Relaxed structures: Fm-3m Na2Te(110) on I-42d CuInSe2(101)

3 cells of Na2Te(110) on 3 of CuInSe2(101), with [001] along [11-1]; the film is strained by +3.5% and −1.7% in the plane and −0.2% along its normal. The learned potential PET-MAD placed the film on the substrate, for up to three pairs of terminations. DFT then relaxed up to 6 Å on each side of the interface, with the rest of the substrate held and the rest of the film rigid, and the same atoms of each slab alone.

The interface (30 Cu, 30 In, 48 Na, 60 Se and 24 Te atoms), relaxed in r2SCAN+rVV10:
192
Lattice="-2.893 6.4874 0 -14.4651 -6.4874 0 0 0 60.48" pbc="T T F"
Se -12.857 -4.429 7.859
Se -9.964 2.059 7.859
Se -4.178 2.059 7.859
Cu -14.464 -5.808 8.633
Cu -11.571 0.68 8.633
Cu -5.785 0.68 8.633
Cu -14.17 -3.112 9.228
Cu -8.384 -3.112 9.228
Cu -5.491 3.376 9.228
Se -13.161 -0.758 9.407
Se -7.375 -0.758 9.407
Se -4.482 5.729 9.407
In -11.69 -5.101 10.051
In -8.797 1.387 10.051
In -3.011 1.387 10.051
Se -15.82 -3.203 10.866
Se -10.034 -3.203 10.866
Se -7.141 3.284 10.866
In -11.594 -1.179 11.455
In -5.808 -1.179 11.455
In -2.915 5.309 11.455
Se -13.01 -5.686 12.257
Se -10.117 0.802 12.257
Se -4.331 0.802 12.257
Cu -14.465 -3.834 12.749
Cu -8.679 -3.834 12.749
Cu -5.786 2.654 12.749
Se -13.193 -1.889 13.397
Se -7.407 -1.889 13.397
Se -4.514 4.598 13.397
Cu -14.465 0.055 14.044
Cu -8.679 0.055 14.044
Cu -2.893 0.055 14.044
Se -13.019 1.922 14.535
Se -7.233 1.922 14.535
Se -1.447 1.921 14.535
In -11.572 -2.544 15.339
In -5.786 -2.544 15.339
In -2.893 3.944 15.339
Se -15.737 -0.599 15.986
Se -9.951 -0.599 15.986
Se -4.165 -0.599 15.986
In -14.465 -5.142 16.633
In -11.572 1.345 16.633
In -5.786 1.345 16.633
Se -13.019 -3.12 17.437
Se -7.233 -3.12 17.437
Se -4.34 3.368 17.437
Cu -14.465 -1.253 17.928
Cu -8.679 -1.253 17.928
Cu -2.893 -1.253 17.928
Se -13.193 0.691 18.576
Se -7.407 0.691 18.576
Se -1.621 0.691 18.576
Cu -11.572 -3.852 19.223
Cu -8.679 2.635 19.223
Cu -2.893 2.635 19.223
Se -15.912 -1.986 19.714
Se -10.126 -1.986 19.714
Se -7.233 4.502 19.714
In -14.465 -6.451 20.517
In -11.572 0.037 20.517
In -5.786 0.037 20.517
Se -12.844 -4.506 21.165
Se -9.951 1.981 21.165
Se -4.165 1.981 21.165
In -14.465 -2.562 21.812
In -8.679 -2.562 21.812
In -5.786 3.926 21.812
Se -13.019 -0.54 22.616
Se -7.233 -0.54 22.616
Se -1.447 -0.54 22.616
Cu -11.572 -5.16 23.107
Cu -8.679 1.327 23.107
Cu -2.893 1.327 23.107
Se -10.3 -3.216 23.754
Se -7.407 3.271 23.754
Se -1.621 3.271 23.754
Cu -11.572 -1.272 24.402
Cu -5.786 -1.272 24.402
Cu -2.893 5.216 24.402
Se -15.912 0.595 24.893
Se -10.126 0.595 24.893
Se -4.34 0.595 24.893
In -14.465 -3.87 25.696
In -8.679 -3.87 25.696
In -5.786 2.617 25.696
Se -12.844 -1.926 26.344
Se -7.058 -1.926 26.344
Se -4.165 4.561 26.344
In -14.465 0.018 26.991
In -8.679 0.018 26.991
In -2.893 0.018 26.991
Se -10.1 -4.478 27.794
Se -7.23 2.047 27.78
Se -1.449 2.026 27.823
Cu -11.562 -2.629 28.259
Cu -5.775 -2.576 28.283
Cu -2.892 3.9 28.289
Se -10.266 -0.698 28.907
Se -16.118 -0.619 28.937
Se -4.548 -0.596 28.903
Cu -11.537 1.242 29.546
Cu -5.793 1.362 29.579
Cu -14.609 -5.251 29.729
Se -13.048 -3.404 29.994
Se -10.077 3.074 30.053
Se -4.396 3.266 30.085
In -8.509 -1.282 30.746
In -14.399 -1.313 30.756
In -3.001 -1.22 30.895
Se -12.786 0.578 31.487
Se -7.002 0.678 31.524
Se -1.45 0.718 31.712
In -11.528 -3.952 32.022
In -8.749 2.467 32.224
In -3.003 2.793 32.215
Se -9.902 -2.051 32.746
Se -4.568 -1.844 32.846
Se -15.738 -1.862 32.887
Na -12.004 -0.741 33.923
Na -6.017 0.171 34.278
Na -3.18 6.159 34.252
Te -12.613 -4.425 34.524
Na -9.432 -3.789 34.817
Te -9.529 1.39 34.769
Te -4.219 2.845 34.809
Na -15.546 -3.709 35.017
Na -7.23 3.401 35.304
Na -8.491 -0.464 37.286
Te -5.309 -1.061 37.386
Na -14.708 0.711 37.381
Na -4.975 4.851 37.394
Na -13.082 -2.889 37.525
Te -0.517 1.008 37.497
Na -3.576 1.473 37.491
Te -10.048 -3.139 37.639
Na -9.941 2.857 37.55
Na -15.661 -3.751 39.984
Na -10.839 -1.589 39.984
Te -13.968 -1.068 39.984
Na -17.096 -0.544 39.983
Na -6.017 0.574 39.984
Te -9.147 1.095 39.984
Na -12.274 1.618 39.983
Te -4.325 3.257 39.984
Na -7.452 3.781 39.983
Te -14.933 -5.393 42.532
Te -10.111 -3.23 42.532
Na -13.239 -2.707 42.531
Te -5.289 -1.068 42.532
Na -8.417 -0.544 42.531
Na -14.696 0.574 42.532
Na -3.595 1.618 42.531
Na -9.875 2.736 42.532
Na -5.053 4.899 42.532
Na -15.661 -3.751 45.08
Na -10.839 -1.589 45.08
Te -13.968 -1.068 45.079
Na -17.096 -0.544 45.079
Na -6.017 0.574 45.08
Te -9.147 1.095 45.079
Na -12.274 1.618 45.079
Te -4.325 3.257 45.079
Na -7.452 3.781 45.079
Te -14.933 -5.393 47.627
Te -10.111 -3.23 47.627
Na -13.239 -2.707 47.626
Te -5.289 -1.068 47.627
Na -8.417 -0.544 47.626
Na -14.696 0.574 47.628
Na -3.595 1.618 47.626
Na -9.875 2.736 47.628
Na -5.053 4.899 47.628
Na -15.656 -3.762 50.166
Na -10.834 -1.6 50.166
Te -13.968 -1.066 50.215
Na -17.098 -0.534 50.16
Na -6.012 0.563 50.166
Te -9.146 1.096 50.215
Na -12.276 1.629 50.16
Te -4.324 3.259 50.215
Na -7.454 3.791 50.16
Na -13.161 -2.867 52.574
Na -8.34 -0.704 52.574
Na -14.756 0.73 52.584
Na -3.518 1.458 52.574
Na -9.934 2.892 52.584
Na -5.113 5.055 52.584
Te -14.922 -5.395 52.664
Te -10.1 -3.233 52.664
Te -5.278 -1.07 52.664

The strained slab of Fm-3m Na2Te(110) alone (48 Na and 24 Te atoms), relaxed in r2SCAN+rVV10:
72
Lattice="-2.893 6.4874 0 -14.4651 -6.4874 0 0 0 30.72" pbc="T T F"
Te -13.964 -1.067 6.502
Te -9.142 1.096 6.502
Te -4.32 3.258 6.502
Na -15.727 -3.591 6.584
Na -10.906 -1.429 6.584
Na -17.026 -0.701 6.591
Na -6.084 0.734 6.584
Na -12.204 1.461 6.591
Na -7.382 3.624 6.591
Te -14.938 -5.389 8.951
Te -10.116 -3.226 8.951
Na -13.246 -2.695 9.004
Te -5.294 -1.064 8.951
Na -8.424 -0.532 9.004
Na -14.695 0.565 9
Na -3.602 1.63 9.004
Na -9.874 2.727 9
Na -5.052 4.89 9
Na -15.667 -3.75 11.539
Na -10.845 -1.588 11.539
Te -13.974 -1.067 11.538
Na -17.102 -0.543 11.537
Na -6.023 0.575 11.539
Te -9.153 1.096 11.538
Na -12.28 1.619 11.537
Te -4.331 3.258 11.538
Na -7.458 3.782 11.537
Te -14.939 -5.392 14.086
Te -10.117 -3.229 14.086
Na -13.245 -2.706 14.085
Te -5.295 -1.067 14.086
Na -8.423 -0.543 14.085
Na -14.702 0.575 14.086
Na -3.601 1.619 14.085
Na -9.881 2.737 14.086
Na -5.059 4.9 14.086
Na -15.667 -3.75 16.634
Na -10.845 -1.588 16.634
Te -13.974 -1.067 16.634
Na -17.102 -0.543 16.633
Na -6.023 0.575 16.634
Te -9.153 1.096 16.634
Na -12.28 1.619 16.633
Te -4.331 3.258 16.634
Na -7.458 3.782 16.633
Te -14.939 -5.392 19.182
Te -10.117 -3.229 19.182
Na -13.245 -2.706 19.181
Te -5.295 -1.067 19.182
Na -8.423 -0.543 19.181
Na -14.702 0.575 19.182
Na -3.601 1.619 19.181
Na -9.881 2.737 19.182
Na -5.059 4.9 19.182
Na -15.662 -3.761 21.72
Na -10.84 -1.599 21.72
Na -17.104 -0.533 21.715
Na -6.018 0.564 21.72
Na -12.282 1.63 21.715
Na -7.46 3.792 21.715
Te -13.974 -1.065 21.77
Te -9.152 1.097 21.77
Te -4.33 3.26 21.77
Na -13.167 -2.866 24.128
Na -8.346 -0.703 24.128
Na -14.762 0.731 24.138
Na -3.524 1.459 24.128
Na -9.94 2.893 24.138
Na -5.119 5.056 24.138
Te -14.928 -5.394 24.218
Te -10.106 -3.232 24.218
Te -5.284 -1.069 24.218

The interface (30 Cu, 30 In, 48 Na, 60 Se and 24 Te atoms), relaxed in r2SCAN+rVV10:
192
Lattice="-2.893 6.4874 0 -14.4651 -6.4874 0 0 0 60.48" pbc="T T F"
Se -13.08 -0.687 7.826
Se -7.294 -0.687 7.826
Se -4.401 5.8 7.826
Se -15.65 -3.128 8.994
Se -9.864 -3.128 8.994
Se -6.971 3.359 8.994
In -14.028 1.174 9.202
In -8.242 1.174 9.202
In -2.456 1.174 9.202
In -11.549 -1.331 9.769
In -5.763 -1.331 9.769
In -2.87 5.156 9.769
Se -13.145 -5.708 10.73
Se -10.252 0.78 10.73
Se -4.466 0.78 10.73
Cu -14.609 -3.773 11.051
Cu -8.823 -3.773 11.051
Cu -5.93 2.715 11.051
Se -13.173 -1.92 11.764
Se -7.387 -1.92 11.764
Se -4.494 4.567 11.764
Cu -14.447 0.029 12.393
Cu -8.661 0.029 12.393
Cu -2.875 0.029 12.393
Se -13.031 1.921 12.921
Se -7.245 1.921 12.921
Se -1.458 1.921 12.921
In -11.572 -2.544 13.715
In -5.786 -2.544 13.715
In -2.893 3.944 13.715
Se -15.737 -0.599 14.363
Se -9.951 -0.599 14.363
Se -4.165 -0.599 14.363
In -14.465 -5.142 15.01
In -11.572 1.345 15.01
In -5.786 1.345 15.01
Se -13.019 -3.12 15.814
Se -7.233 -3.12 15.814
Se -4.34 3.368 15.814
Cu -14.465 -1.253 16.305
Cu -8.679 -1.253 16.305
Cu -2.893 -1.253 16.305
Se -13.193 0.691 16.952
Se -7.407 0.691 16.952
Se -1.621 0.691 16.952
Cu -11.572 -3.852 17.599
Cu -8.679 2.635 17.599
Cu -2.893 2.635 17.599
Se -15.912 -1.986 18.09
Se -10.126 -1.986 18.09
Se -7.233 4.502 18.09
In -14.465 -6.451 18.894
In -11.572 0.037 18.894
In -5.786 0.037 18.894
Se -12.844 -4.506 19.541
Se -9.951 1.981 19.541
Se -4.165 1.981 19.541
In -14.465 -2.562 20.189
In -8.679 -2.562 20.189
In -5.786 3.926 20.189
Se -13.019 -0.54 20.993
Se -7.233 -0.54 20.993
Se -1.447 -0.54 20.993
Cu -11.572 -5.16 21.484
Cu -8.679 1.327 21.484
Cu -2.893 1.327 21.484
Se -10.3 -3.216 22.131
Se -7.407 3.271 22.131
Se -1.621 3.271 22.131
Cu -11.572 -1.272 22.778
Cu -5.786 -1.272 22.778
Cu -2.893 5.216 22.778
Se -15.912 0.595 23.269
Se -10.126 0.595 23.269
Se -4.34 0.595 23.269
In -14.465 -3.87 24.073
In -8.679 -3.87 24.073
In -5.786 2.617 24.073
Se -12.844 -1.926 24.72
Se -7.058 -1.926 24.72
Se -4.165 4.561 24.72
In -14.465 0.018 25.368
In -8.679 0.018 25.368
In -2.893 0.018 25.368
Se -10.126 -4.447 26.171
Se -7.233 2.041 26.171
Se -1.447 2.041 26.171
Cu -11.572 -2.58 26.662
Cu -5.786 -2.58 26.662
Cu -2.893 3.907 26.662
Se -16.086 -0.636 27.31
Se -10.3 -0.636 27.31
Se -4.514 -0.636 27.31
Cu -5.724 1.344 27.89
Cu -11.601 1.273 27.958
Cu -14.552 -5.235 28.061
Se -13.047 -3.349 28.396
Se -10.185 3.171 28.38
Se -4.315 3.187 28.465
In -2.823 -1.227 29.216
In -14.539 -1.384 29.263
In -8.668 -1.288 29.256
Se -7.069 0.701 29.763
Se -12.898 0.566 29.86
Se -1.298 0.704 30.131
In -11.536 -3.864 30.446
In -8.671 2.658 30.421
In -3.093 2.572 30.701
Se -4.397 -1.76 31.22
Se -16.175 -1.717 31.329
Se -10.01 -1.966 31.413
Cu -11.189 0.175 31.373
Cu -5.492 0.317 31.435
Cu -14.601 -3.167 32.011
Cu -14.565 -6.2 32.277
Se -12.885 -4.495 32.51
Se -9.855 1.726 32.458
Cu -9.07 -3.764 32.717
Se -4.595 2.011 32.747
Cu -6.453 3.426 33.003
Na -14.454 -0.688 34.453
Na -7.956 -1.823 34.726
Na -3.307 0.296 34.706
Te -3.146 6.274 34.853
Te -12.685 1.961 35.043
Te -7.737 4.097 35.078
Na -9.562 1.614 35.225
Na -4.613 3.671 35.159
Na -12.825 -4.173 35.262
Te -13.653 -2.3 37.421
Te -8.716 -0.258 37.44
Na -2.252 4.671 37.432
Na -10.467 -2.838 37.498
Na -5.585 -0.722 37.498
Na -11.907 0.281 37.468
Na -0.879 1.44 37.453
Te -3.914 1.924 37.5
Na -7.003 2.418 37.547
Na -12.854 -4.014 40.02
Na -8.032 -1.852 40.02
Na -14.312 -0.734 40.022
Na -3.21 0.311 40.02
Na -9.49 1.429 40.022
Te -12.619 1.95 40.021
Na -4.668 3.591 40.022
Te -7.797 4.112 40.021
Te -2.976 6.275 40.021
Na -10.454 -2.896 42.57
Te -13.583 -2.375 42.569
Na -5.633 -0.734 42.57
Te -8.762 -0.213 42.569
Na -11.889 0.311 42.568
Na -0.811 1.429 42.57
Te -3.94 1.95 42.569
Na -7.068 2.473 42.568
Na -2.246 4.636 42.568
Na -12.854 -4.014 45.116
Na -8.032 -1.852 45.116
Na -14.312 -0.734 45.117
Na -3.21 0.311 45.116
Na -9.49 1.429 45.117
Te -12.619 1.95 45.117
Na -4.668 3.591 45.117
Te -7.797 4.112 45.117
Te -2.976 6.275 45.117
Na -10.454 -2.896 47.665
Te -13.583 -2.375 47.665
Na -5.633 -0.734 47.665
Te -8.762 -0.213 47.665
Na -11.889 0.311 47.664
Na -0.811 1.429 47.665
Te -3.94 1.95 47.665
Na -7.068 2.473 47.664
Na -2.246 4.636 47.664
Na -12.856 -4.004 50.198
Na -8.034 -1.841 50.198
Na -14.307 -0.745 50.203
Na -3.212 0.321 50.198
Na -9.485 1.418 50.203
Na -4.663 3.58 50.203
Te -12.619 1.951 50.253
Te -7.797 4.114 50.253
Te -2.975 6.276 50.253
Na -10.514 -2.74 52.621
Na -5.692 -0.578 52.621
Na -11.812 0.151 52.611
Na -0.871 1.585 52.621
Na -6.991 2.313 52.611
Na -2.169 4.476 52.611
Te -13.573 -2.378 52.701
Te -8.751 -0.215 52.701
Te -3.929 1.947 52.701
